Relaxed point defects in AlPrLi2O4 (I-42m)

Each is one defect in a periodic cell, named by the atoms that it adds and removes. Nearby atoms may have rearranged, and its site needn't be the most stable one. Unless it was free, the lattice is the bulk crystal's, which may come from another functional.

One interstitial H atom (Al3HLi6O12Pr3, net moment 1 μB), relaxed in LDA with the lattice free:
25
Lattice="0.0003 5.1066 0.0008 -5.173 -5.1068 -0.0009 -12.9324 -12.7656 9.645" pbc="T T T"
Al -5.179 -0.028 0.018
Pr -2.596 2.522 0.014
O -6.213 -1.053 1.013
O -4.149 0.994 1.021
Li -5.182 -2.582 1.611
Li -2.595 -0.031 1.621
O -6.736 -3.607 2.211
O -3.626 -1.56 2.218
Al -7.765 -2.585 3.213
Pr -5.181 -0.028 3.219
O -8.784 -3.61 4.218
O -6.738 -1.562 4.212
Li -7.784 -5.149 4.733
Li -10.342 -7.682 4.802
O -11.314 -9.201 5.388
O -9.361 -6.18 5.395
H -12.73 -10.246 6.439
Pr -12.933 -7.689 6.438
Al -10.33 -5.135 6.439
O -14.533 -14.303 7.48
O -11.314 -6.176 7.489
Li -15.515 -12.803 8.074
Li -12.958 -10.227 8.145
O -13.957 -11.767 8.659
O -11.911 -8.708 8.664
